Relaxed structures: amorphous SiO2/HfO2 with an oxide layer of 75% Sn and 25% Tl

Each slab has the added oxide between SiO2 below and HfO2 above. Learned potentials melted, quenched and relaxed it. DFT then relaxed only its middle, for up to 12 steps.

A slab (Hf24O109Si24Sn6Tl2), relaxed in r2SCAN:
165
Lattice="10.5 0 0 0 10.5 0 0 0 29" pbc="T T F"
O 3.003 5.303 5.051
O 2.218 7.992 5.084
O 0.328 6.162 5.284
O 0.389 10.054 5.321
O 3.007 0.001 5.614
O 3.948 2.685 5.605
Si 1.937 6.441 5.589
O 8.006 0.011 5.742
O 5.602 4.932 5.831
O 9.13 8.247 5.81
Si 1.809 9.397 5.846
Si 4.059 4.326 5.897
O 8.254 5.712 6.049
Si 9.46 9.825 6.105
Si 9.542 6.713 6.162
Si 3.913 1.186 6.323
O 5.473 0.71 6.479
Si 6.841 5.403 6.828
Si 6.946 0.243 6.985
O 2.064 6.485 7.214
O 3.537 4.511 7.378
O 1.465 8.93 7.409
O 9.767 10.467 7.595
O 6.519 6.773 7.652
O 10.076 6.903 7.689
O 3.166 1.264 7.769
O 7.665 1.368 7.937
O 7.048 4.171 7.884
O 6.835 9.361 7.855
Si 1.074 7.456 8.05
Si 3.38 2.98 8.308
Si 9.141 1.09 8.611
Si 6.793 7.977 8.711
O 10.055 2.446 8.847
O 4.862 2.93 8.99
O 2.087 3.195 9.233
Si 6.138 3.92 9.237
O 8.195 8.07 9.539
O 1.191 7.364 9.619
O 5.564 7.889 9.738
O 5.547 5.301 9.828
O 8.992 0.185 9.96
Si 0.632 3.008 9.953
O 7.128 3.403 10.396
O 0.201 4.46 10.578
O 3.431 6.629 10.6
Si 5.024 6.62 10.579
Si 8.774 9.215 10.639
Si 2.141 7.567 10.89
O 2.556 9.132 10.96
O 0.791 2.02 11.251
Tl 8.531 6.149 11.309
O 5.069 10.055 11.313
O 10.015 8.613 11.392
O 7.207 1.167 11.6
O 7.533 9.203 11.741
O 3.145 1.142 11.844
Si 7.139 2.745 11.882
Si 3.544 10.065 11.852
O 5.62 6.721 12.07
Si 6.46 10.341 12.091
O 1.487 6.894 12.232
Si 1.969 2.113 12.395
Sn 0.912 5.026 12.356
O 2.355 3.71 12.53
O 8.38 3.288 12.737
O 5.758 2.898 12.75
O 3.449 9.405 13.311
Tl 0.299 9.233 13.574
O 6.062 0.04 13.678
Si 5.773 6.419 13.669
O 7.047 5.452 13.783
O 1.611 1.63 13.887
O 10.213 5.057 13.889
O 4.342 5.811 14.158
Hf 5.607 1.958 14.446
Hf 8.459 4.291 14.532
O 6.043 7.812 14.458
Hf 4.646 9.175 14.878
O 7.341 2.544 15.227
O 4.206 3.152 15.172
O 4.188 0.66 15.334
Hf 2.517 1.718 15.69
Sn 3.518 4.931 15.673
O 3.284 8.041 15.739
O 1.687 5.985 15.981
O 8.367 10.39 16.092
O 9.702 3.246 16.191
O 2.06 3.612 16.312
O 7.928 5.199 16.277
O 1.13 0.669 16.473
Si 2.077 7.481 16.607
O 0.774 8.399 16.641
Sn 8.403 1.74 16.75
O 5.524 9.518 16.796
Sn 0.496 4.517 17.117
Hf 7.504 9.021 17.211
O 4.479 5.378 17.326
O 3.471 1.701 17.798
O 6.636 1.691 17.843
Hf 0.555 9.946 17.874
O 6.822 7.164 17.977
O 2.557 7.068 18.098
O 9.694 1.084 18.2
Sn 7.873 5.408 18.184
O 9.919 5.887 18.151
Hf 4.604 0.014 18.327
O 9.25 8.703 18.262
O 2.697 9.771 18.339
O 0.934 3.498 18.845
Si 4.651 5.144 18.893
O 8.472 3.614 19.024
O 6.17 4.494 19.046
O 6.812 9.655 18.962
Sn 2.724 2.446 19.491
Hf 6.584 2.495 19.634
O 3.686 4.115 19.625
Hf 9.9 2.347 19.714
Hf 10.026 7.398 19.651
Hf 2.653 8.144 19.711
O 0.811 8.99 19.745
Hf 6.242 7.94 19.772
O 4.538 9.027 19.822
O 4.696 6.452 19.934
O 4.768 1.395 20.038
O 8.101 6.613 20.131
O 1.203 1.305 20.166
O 8.121 1.402 20.288
O 1.218 6.529 20.26
O 2.894 2.465 21.835
O 6.391 2.465 21.831
O 9.892 2.467 21.832
O 2.895 7.712 21.818
O 6.398 7.716 21.817
O 9.901 7.713 21.816
O 2.898 5.183 22.018
O 6.396 5.186 22.01
O 9.896 5.185 22.015
O 2.896 10.437 22.022
O 6.395 10.439 22.026
O 9.898 10.439 22.02
Hf 1.146 1.054 22.314
Hf 4.645 1.054 22.318
Hf 8.147 1.054 22.315
Hf 1.148 6.3 22.298
Hf 4.646 6.302 22.297
Hf 8.147 6.303 22.296
Hf 2.897 3.718 23.416
Hf 6.396 3.721 23.411
Hf 9.894 3.719 23.414
Hf 2.896 8.961 23.406
Hf 6.397 8.963 23.407
Hf 9.898 8.962 23.403
O 1.142 2.42 23.788
O 4.647 2.423 23.791
O 8.144 2.425 23.787
O 1.146 4.863 23.832
O 4.647 4.867 23.832
O 8.143 4.869 23.83
O 1.146 7.664 23.774
O 4.65 7.67 23.769
O 8.149 7.67 23.769
O 1.146 10.107 23.835
O 4.643 10.11 23.841
O 8.149 10.111 23.836

A slab (Hf24O109Si24Sn6Tl2), relaxed in r2SCAN:
165
Lattice="10.5 0 0 0 10.5 0 0 0 29" pbc="T T F"
O 2.867 2.865 5.228
O 5.545 3.432 5.195
O 0.218 3.483 5.19
O 0.972 0.906 5.327
O 7.656 1.917 5.264
O 0.403 8.743 5.384
O 8.999 10.304 5.383
O 10.279 6.094 5.501
O 8.203 4.44 5.599
Si 1.363 2.436 5.717
Si 7.058 3.302 5.812
O 2.228 7.192 5.913
Si 0.024 10.211 5.905
Si 9.795 4.607 5.951
Si 7.805 0.562 6.128
Si 4.264 2.882 6.074
Si 0.621 7.326 6.124
O 6.435 10.212 6.124
O 4.045 9.175 6.374
O 4.459 1.349 6.603
Si 3.308 7.849 6.922
Si 5.028 10.358 6.907
O 4.31 6.599 7.212
O 1.403 2.57 7.338
O 4.238 3.925 7.332
O 6.815 3.069 7.383
O 0.079 10.281 7.542
O 10.083 4.404 7.562
O 8.265 0.832 7.673
O 2.075 5.135 7.743
O 0.199 7.421 7.708
Si 3.682 5.298 7.965
Si 1.043 3.939 8.138
O 2.537 8.238 8.311
O 5.268 10.115 8.486
Si 9.358 0.05 8.595
Si 7.153 3.213 8.984
Si 1.094 7.831 8.977
O 8.104 9.412 9.089
Si 6.435 9.345 9.39
O 4.021 5.702 9.509
O 5.774 7.868 9.532
O 8.681 3.019 9.565
O 6.761 4.677 9.581
O 6.301 2.048 9.741
O 1.114 3.724 9.739
O 9.985 0.811 9.823
O 0.635 6.559 9.944
O 0.886 9.058 9.982
Si 4.641 6.975 10.368
Si 9.332 2.008 10.667
O 6.317 10.104 10.839
O 8.373 6.379 10.869
Si 7.035 5.439 11.006
Si 6.565 1.181 11.088
Si 10.003 6.457 11.139
O 3.465 7.83 11.059
Si 0.885 3.859 11.36
O 5.689 6.253 11.424
O 8.135 1.36 11.552
O 10.424 2.568 11.687
O 10.366 5.046 11.795
Sn 1.691 8.594 11.769
O 10.3 7.727 12.096
O 2.199 3.984 12.247
O 7.239 4.373 12.248
O 5.727 1.679 12.332
O 1.293 10.46 12.296
Tl 8.474 9.21 12.871
Sn 6.048 3.301 13.356
O 2.078 7.801 13.543
Si 1.798 0.455 13.754
O 3.357 10.456 13.78
O 4.221 2.928 13.979
O 1.584 2.003 14.168
Sn 2.482 3.89 14.245
O 3.431 5.715 14.482
Si 3.004 7.246 14.708
Tl 9.597 2.226 14.83
O 0.89 10.094 14.821
O 0.677 4.466 15.029
O 4.179 8.35 15.132
Si 4.146 9.993 15.115
O 5.546 0.32 15.259
O 6.538 3.073 15.252
Sn 4.814 2.13 15.871
O 2.082 7.259 16.148
O 9.736 7.378 16.098
O 3.269 3.453 16.247
O 3.316 0.284 16.301
Sn 0.508 5.875 16.311
Hf 0.093 9.208 16.345
O 9.133 0.009 16.417
O 1.557 9.286 17.832
O 1.754 5.391 17.892
O 9.709 5.371 17.906
O 4.517 1.988 17.951
O 7.148 1.999 18.012
O 7.117 8.915 18.014
O 9.634 2.176 18.108
O 7.197 5.402 18.075
O 4.288 5.539 18.101
O 4.188 8.899 18.15
Hf 8.305 0.247 18.248
O 1.923 1.966 18.156
Hf 3.018 0.244 18.322
Hf 3.038 3.709 18.271
Hf 3.097 7.184 18.274
O 9.594 8.856 18.262
Hf 8.241 7.222 18.398
Sn 8.273 3.686 18.45
Hf 5.675 8.969 19.549
Hf 5.74 1.946 19.606
Hf 0.487 1.998 19.606
Hf 0.434 5.446 19.631
Hf 5.671 5.442 19.596
O 1.565 7.262 19.612
Hf 0.481 9.052 19.665
O 6.797 0.195 19.765
O 1.573 3.783 19.824
O 6.779 7.2 19.805
O 1.595 0.212 19.916
O 6.801 3.7 19.909
O 4.288 0.271 19.994
O 9.543 0.269 19.965
O 4.279 3.676 19.976
O 9.483 7.069 20.034
O 4.255 7.188 20.046
O 9.537 3.834 20.075
O 0.164 1.972 21.711
O 5.413 1.971 21.709
O 0.166 5.473 21.712
O 5.416 5.473 21.712
O 0.165 8.972 21.711
O 5.415 8.972 21.712
O 2.886 1.97 21.906
O 8.137 1.97 21.905
O 2.886 5.468 21.907
O 8.137 5.469 21.907
O 2.887 8.967 21.907
O 8.136 8.969 21.907
Hf 4 0.219 22.194
Hf 9.25 0.219 22.194
Hf 4 3.719 22.195
Hf 9.252 3.719 22.195
Hf 4.002 7.219 22.196
Hf 9.251 7.22 22.195
Hf 1.415 1.968 23.295
Hf 6.664 1.968 23.295
Hf 1.415 5.467 23.297
Hf 6.665 5.467 23.297
Hf 1.415 8.966 23.297
Hf 6.665 8.967 23.295
O 0.119 0.221 23.668
O 2.56 0.217 23.717
O 5.368 0.223 23.668
O 7.81 0.217 23.718
O 0.118 3.721 23.669
O 2.561 3.718 23.721
O 5.369 3.721 23.667
O 7.811 3.717 23.719
O 0.118 7.223 23.671
O 2.559 7.215 23.72
O 5.368 7.222 23.67
O 7.809 7.217 23.719

A slab (Hf24O109Si24Sn6Tl2), relaxed in r2SCAN:
165
Lattice="10.5 0 0 0 10.5 0 0 0 29" pbc="T T F"
O 1.528 5.65 5.125
O 10.086 7.745 5.224
O 2.357 2.89 5.327
O 7.409 8.107 5.313
O 4.692 8.739 5.266
O 2.846 0.21 5.374
O 0.362 1.265 5.4
O 2.122 8.178 5.745
O 3.949 4.829 5.75
Si 0.961 7.053 5.807
O 8.904 10.155 5.794
Si 1.901 1.433 5.888
Si 2.369 4.428 5.88
Si 8.849 8.543 5.946
O 8.444 2.309 6.026
O 6.804 4.389 6.039
Si 3.306 9.261 5.972
Si 5.981 8.136 6.076
Si 9.491 1.085 6.246
Si 5.364 5.053 6.52
O 5.612 6.641 6.56
Si 8.04 3.655 6.849
O 9.398 4.539 7.101
O 1.598 4.3 7.336
O 0.579 6.617 7.324
O 6.166 9.104 7.384
O 1.927 1.31 7.521
O 8.875 8.168 7.52
O 3.611 9.394 7.572
O 9.86 1.13 7.833
Si 0.256 5.11 7.839
O 5.057 4.369 7.951
O 5.218 1.88 8.083
O 7.438 3.297 8.326
Si 4.966 9.235 8.463
O 6.132 0.91 8.645
Si 0.757 1.27 8.638
Si 5.865 3.25 8.774
Si 8.747 8.269 9.075
O 5.317 0.041 9.431
O 0.043 5.195 9.447
O 4.766 8.019 9.501
O 0.809 2.524 9.644
O 7.538 7.291 9.556
O 8.429 9.756 9.621
O 0.921 10.445 9.592
O 10.054 7.714 9.866
O 5.603 3.345 10.371
Si 10.239 6.275 10.622
O 3.012 3.169 10.923
Si 4.783 7.811 11.117
Si 1.449 2.724 11.159
Si 7.562 7.059 11.172
Si 8.37 9.915 11.237
Si 0.863 10.372 11.225
O 8.774 5.957 11.382
Si 4.48 2.963 11.526
O 7.168 0.414 11.612
O 6.013 6.816 11.57
O 3.416 7.15 11.604
O 0.888 6.505 11.711
O 1.569 1.2 11.809
O 1.598 9.055 11.76
O 4.953 9.286 11.753
O 9.801 10.441 11.758
O 8.035 8.45 11.888
O 4.76 1.435 11.996
O 0.541 3.671 12.023
Si 5.691 0.142 12.246
Tl 8.77 3.271 12.326
Si 1.994 7.564 12.265
O 4.599 3.889 12.857
O 2.057 7.533 13.845
O 5.933 10.381 13.807
O 6.813 4.914 13.864
Si 5.498 4.019 14.195
O 5.754 2.5 14.676
O 7.476 7.756 14.824
Tl 3.103 1.31 15.111
Hf 6.261 9.233 15.324
O 4.721 7.94 15.395
Sn 6.703 6.106 15.486
Sn 9.872 1.325 15.584
O 4.981 4.865 15.558
Sn 10.075 7.113 15.671
Sn 2.764 7.824 15.652
O 8.051 0.058 15.919
O 8.553 5.539 16.044
O 1.696 9.48 15.98
Sn 6.742 1.735 16.173
O 8.472 2.707 16.2
O 1.525 6.356 16.249
O 5.22 0.287 16.285
O 6.303 6.183 17.498
O 10.22 0.701 17.64
O 10.492 3.415 17.621
O 3.154 3.514 17.605
O 6.585 3.525 17.644
O 6.647 8.866 17.59
Hf 8.719 4.384 17.7
O 10.034 8.632 17.654
O 3.309 8.689 17.741
O 3.318 6.044 17.845
O 3.1 0.71 17.924
O 10.188 5.875 17.924
Hf 4.829 4.685 17.954
Hf 1.541 4.839 17.997
Hf 1.442 9.829 17.962
O 6.811 0.911 18.069
Hf 8.43 9.927 18.116
Hf 4.881 10.009 18.192
Hf 6.665 7.25 19.236
Hf 10.31 2.045 19.296
Sn 3.137 2.142 19.334
Hf 10.092 7.289 19.311
O 8.524 3.138 19.386
Hf 3.246 7.342 19.351
O 1.409 8.391 19.392
Hf 6.67 2.296 19.465
O 4.863 3.266 19.508
O 8.348 8.431 19.511
O 1.493 3.26 19.586
O 8.305 5.874 19.63
O 5.006 8.463 19.591
O 1.339 0.635 19.747
O 1.519 5.913 19.741
O 5.019 5.88 19.734
O 8.634 0.593 19.769
O 4.949 0.747 19.802
O 3.201 1.79 21.422
O 6.703 1.792 21.421
O 10.2 1.791 21.42
O 3.202 7.04 21.416
O 6.701 7.042 21.419
O 10.203 7.039 21.419
O 3.204 4.513 21.616
O 6.703 4.515 21.614
O 10.205 4.514 21.615
O 3.204 9.763 21.617
O 6.703 9.765 21.616
O 10.208 9.765 21.617
Hf 1.456 0.378 21.907
Hf 4.954 0.379 21.906
Hf 8.455 0.378 21.904
Hf 1.454 5.628 21.903
Hf 4.954 5.629 21.902
Hf 8.454 5.628 21.901
Hf 3.204 3.043 23.006
Hf 6.704 3.043 23.004
Hf 10.204 3.042 23.004
Hf 3.203 8.291 23.003
Hf 6.703 8.293 23.003
Hf 10.205 8.292 23.003
O 4.953 1.75 23.376
O 8.454 1.746 23.376
O 1.452 1.75 23.376
O 1.454 4.191 23.433
O 4.954 4.19 23.43
O 8.454 4.188 23.427
O 1.456 6.999 23.373
O 4.952 6.999 23.373
O 8.453 6.997 23.374
O 1.454 9.44 23.435
O 4.953 9.44 23.432
O 8.454 9.437 23.427

A slab (Hf24O109Si24Sn6Tl2), relaxed in r2SCAN:
165
Lattice="10.5 0 0 0 10.5 0 0 0 29" pbc="T T F"
O 2.196 9.582 5.079
O 3.457 1.497 5.219
O 4.907 9.695 5.238
O 2.229 6.995 5.364
O 3.56 4.339 5.462
O 10.252 8.343 5.595
Si 3.481 10.419 5.65
Si 1.383 8.343 5.798
O 7.583 8.795 5.849
Si 3.714 2.834 6.148
Si 2.72 5.62 6.128
Si 6.082 9.27 6.314
O 9.355 0.16 6.434
O 10.402 2.577 6.359
O 1.267 4.969 6.449
Si 9.071 9.065 6.505
O 5.261 2.635 6.669
O 6.335 0.138 7.13
Si 0.986 3.529 7.123
Si 9.438 1.567 7.215
O 2.467 2.821 7.245
O 5.471 8.047 7.178
O 3.37 10.364 7.29
O 7.912 2.169 7.368
O 3.667 6.087 7.375
O 1.453 8.596 7.404
Si 6.341 1.71 7.485
O 9.073 8.654 8.094
Si 4.519 7.212 8.187
Si 2.511 9.425 8.308
O 0.241 3.894 8.496
O 10.253 1.353 8.609
O 9.43 6.233 8.835
O 3.45 8.221 8.898
O 5.898 1.755 9.043
Si 9.008 7.677 9.325
O 1.767 10.271 9.43
Si 9.797 4.778 9.451
O 5.248 6.591 9.466
O 8.35 4.054 9.723
O 7.505 7.715 9.832
Si 0.678 0.888 9.876
O 1.522 2.136 10.474
O 10.004 8.158 10.48
Si 5.688 1.659 10.637
Si 6.287 7.043 10.626
O 0.008 4.942 10.891
O 4.11 1.795 10.972
O 10.291 0.206 11.074
Si 7.454 4.201 11.07
O 6.468 2.952 11.248
O 6.694 5.607 11.232
O 6.287 0.286 11.266
Si 2.728 2.415 11.55
O 5.929 8.186 11.725
Si 9.88 9.234 11.673
O 2.879 4.007 11.856
O 8.343 9.339 12.205
O 8.458 4.242 12.346
Si 6.683 9.549 12.297
Si 10.004 4.765 12.43
O 2.209 6.511 12.54
O 0.486 8.689 12.746
O 2.356 1.667 12.941
Si 3.096 5.194 12.95
O 4.621 5.625 13.093
Tl 8.583 1.6 13.243
O 0.231 3.565 13.174
O 10.21 6.185 13.17
Si 0.954 7.223 13.316
O 6.274 9.906 13.8
O 7.619 6.395 13.894
O 5.753 3.154 14.269
Sn 6.138 5.098 14.28
Tl 3.372 10.15 14.255
Sn 1.381 2.602 14.422
O 2.457 4.619 14.424
O 1.474 7.403 14.852
O 10.401 1.453 15.018
Si 8.041 7.308 15.155
O 9.329 8.283 15.173
O 7.837 4.183 15.419
O 6.585 7.929 15.539
O 7.781 0.881 15.72
O 2.64 1.97 15.717
O 5.098 5.697 15.912
Sn 6.65 2.562 15.958
Hf 6.337 9.839 16.039
O 5.141 0.921 16.129
Sn 2.244 5.776 16.141
O 0.183 5.765 16.387
O 8.17 6.603 16.649
Sn 0.172 7.87 16.69
Hf 9.552 1.097 16.839
Sn 8.84 4.753 17.112
O 2.215 7.549 17.205
Hf 3.781 1.96 17.271
Hf 6.011 6.678 17.307
O 4.941 8.511 17.308
O 0.073 9.823 17.323
O 0.221 2.597 17.453
O 8.145 2.778 17.519
O 5.453 3.129 17.463
O 2.865 4.458 17.46
O 7.35 9.624 17.723
O 3.375 0.075 18.163
O 7.101 5.137 18.285
O 4.551 6.402 18.744
Hf 3.524 8.188 18.738
O 9.993 4.829 18.75
O 10.319 7.668 18.766
O 9.303 0.916 18.947
O 3.32 2.515 19.159
Hf 6.754 3.309 19.244
O 6.226 1.355 19.382
Hf 10.365 2.749 19.389
Hf 3.375 4.706 19.442
Hf 10.395 9.805 19.475
Hf 6.831 10.05 19.594
O 2.229 6.47 19.67
O 1.089 1.142 19.886
Hf 0.357 6.095 19.944
Hf 2.971 0.721 19.954
O 1.896 9.192 20.028
O 5.048 9.119 20.063
O 8.568 3.309 20.218
O 1.446 4.02 20.185
O 5.128 3.973 20.201
O 8.613 9.146 20.216
O 3.374 5.092 21.815
O 6.876 5.094 21.814
O 10.375 5.093 21.813
O 3.371 10.34 21.795
O 6.873 10.341 21.797
O 10.374 10.341 21.796
O 3.379 2.567 22.004
O 6.878 2.57 22.006
O 10.376 2.57 22.004
O 3.376 7.815 21.998
O 6.875 7.815 21.997
O 10.375 7.815 21.996
Hf 1.628 3.684 22.3
Hf 5.127 3.684 22.301
Hf 8.626 3.686 22.3
Hf 1.626 8.932 22.28
Hf 5.126 8.932 22.28
Hf 8.626 8.931 22.28
Hf 3.377 1.094 23.383
Hf 6.878 1.095 23.384
Hf 10.377 1.095 23.383
Hf 3.375 6.352 23.394
Hf 6.875 6.352 23.394
Hf 10.375 6.351 23.393
O 1.627 10.307 23.748
O 5.124 10.306 23.747
O 8.629 10.305 23.748
O 1.627 2.245 23.82
O 5.129 2.244 23.822
O 8.627 2.244 23.822
O 1.624 5.06 23.769
O 5.125 5.06 23.768
O 8.624 5.06 23.769
O 1.625 7.501 23.813
O 5.125 7.502 23.815
O 8.625 7.501 23.815

A slab (Hf24O109Si24Sn6Tl2), relaxed in r2SCAN:
165
Lattice="10.5 0 0 0 10.5 0 0 0 29" pbc="T T F"
O 2.8 1.732 5.019
O 3.78 4.45 5.112
O 2.109 9.531 5.252
O 5.702 6.305 5.367
O 2.849 6.98 5.444
Si 3.501 2.99 5.801
Si 4.111 5.93 5.763
O 8.087 7.658 5.837
Si 2.239 0.499 5.95
O 0.204 7.961 6.149
Si 1.842 8.138 6.093
O 8.111 5.045 6.24
Si 7.133 6.383 6.239
O 4.866 2.257 6.291
O 0.777 1.049 6.376
O 9.102 10.183 6.355
Si 9.228 8.556 6.607
O 8.94 2.442 6.664
Si 9.775 1.052 6.964
O 2.535 3.349 7.066
O 3.264 0.193 7.231
Si 8.142 3.76 7.265
O 4.159 5.885 7.387
O 6.579 3.515 7.543
O 2.259 8.384 7.662
Si 5.511 2.351 7.766
O 6.653 6.576 7.782
O 4.837 8.443 7.795
Si 3.508 9.333 8.125
Si 5.133 6.892 8.23
O 8.918 8.432 8.197
O 6.283 1.079 8.411
O 9.939 0.973 8.584
Si 2.794 3.078 8.635
O 4.367 2.756 8.834
O 8.663 4.085 8.776
O 1.738 2.009 9.054
O 2.788 4.452 9.543
O 4.419 6.613 9.71
Si 8.252 8.487 9.693
O 3.31 9.582 9.67
Si 0.377 1.62 9.782
O 7.807 10.024 9.838
Si 6.873 0.798 9.88
Si 8.649 3.382 10.207
O 6.963 7.575 10.204
O 7.734 2.081 10.275
Tl 1.361 7.826 10.261
O 10.158 2.913 10.424
Si 4.009 5.16 10.373
O 5.496 4.495 10.452
O 5.745 0.666 11.008
O 9.238 8.094 10.954
O 0.974 0.883 11.116
O 8.015 4.356 11.324
O 3.568 1.797 11.65
Si 6.434 4.329 11.76
Tl 4.152 8.854 11.824
O 3.468 5.221 11.904
Si 1.999 1.724 12.111
Sn 7.626 7.464 12.135
Si 5.084 1.562 12.197
O 1.587 3.316 12.244
O 5.909 2.954 12.438
O 6.415 5.669 12.715
O 6.643 8.991 12.92
Si 2.463 4.489 12.992
O 5.114 0.674 13.536
O 1.971 0.948 13.517
O 1.609 5.777 13.519
O 8.38 6.885 13.863
O 3.223 3.709 14.203
O 0.446 7.929 14.621
Sn 6.386 10.015 14.614
O 7.558 3.717 14.705
Hf 6.953 5.593 14.819
Si 1.63 6.837 14.757
O 3.032 7.682 14.79
Sn 2.364 2.085 15.058
O 5.566 6.994 15.168
O 0.531 2.965 15.259
Sn 9.235 7.869 15.548
O 8.125 9.489 15.502
Si 4.318 7.798 15.769
O 6.259 1.085 15.947
O 4.885 9.354 15.883
O 1.441 5.977 16.102
O 8.353 6.168 16.199
O 1.055 0.729 16.319
Si 10.492 1.992 16.414
Sn 7.067 2.896 16.389
O 3.548 1.584 16.517
O 5.758 4.593 16.485
O 8.891 1.712 16.653
O 3.913 7.132 17.222
Hf 4.925 0.495 17.522
O 9.828 7.732 17.587
O 0.53 2.499 17.879
O 7.792 4.093 17.924
Sn 1.682 5.886 18.005
O 3.279 9.775 18.015
O 3.233 4.654 18.139
Hf 5.097 5.683 18.068
O 6.753 9.706 18.121
O 6.533 1.845 18.292
O 10.448 5.003 18.298
Hf 8.678 6.026 18.253
O 6.775 6.778 18.27
Hf 8.338 0.482 18.376
Hf 1.785 0.716 18.389
O 10.297 10.322 18.365
O 3.847 1.603 18.952
O 1.635 7.444 19.204
Hf 10.303 8.632 19.492
Hf 10.458 3.395 19.632
Hf 6.724 8.352 19.641
Hf 3.424 8.587 19.644
O 8.784 2.025 19.656
Hf 3.25 3.302 19.708
Hf 7.157 3.269 19.66
O 4.85 7.17 19.711
O 5.252 4.277 19.794
O 8.7 7.356 19.827
O 1.575 2.085 19.954
O 1.63 4.622 20.145
O 8.639 4.624 20.143
O 5.104 9.734 20.127
O 1.649 9.825 20.074
O 8.489 9.821 20.075
O 3.375 3.424 21.754
O 6.874 3.423 21.756
O 10.374 3.425 21.758
O 3.375 8.672 21.755
O 6.874 8.673 21.756
O 10.373 8.674 21.754
O 10.376 5.952 21.948
O 3.375 0.7 21.95
O 6.875 0.701 21.952
O 10.374 0.701 21.951
O 6.876 5.95 21.952
O 3.375 5.951 21.952
Hf 1.624 4.838 22.24
Hf 5.125 4.838 22.24
Hf 8.625 4.838 22.239
Hf 1.624 10.088 22.237
Hf 5.125 10.087 22.239
Hf 8.623 10.089 22.239
Hf 3.375 2.174 23.338
Hf 6.875 2.175 23.34
Hf 10.375 2.174 23.34
Hf 3.375 7.424 23.339
Hf 6.876 7.423 23.339
Hf 10.375 7.423 23.338
O 1.628 3.468 23.712
O 5.121 3.468 23.713
O 8.621 3.47 23.714
O 1.623 8.718 23.71
O 5.124 8.718 23.712
O 8.623 8.718 23.712
O 1.624 1.027 23.762
O 5.125 1.028 23.764
O 8.625 1.029 23.764
O 1.624 6.277 23.764
O 5.125 6.278 23.764
O 8.627 6.277 23.764
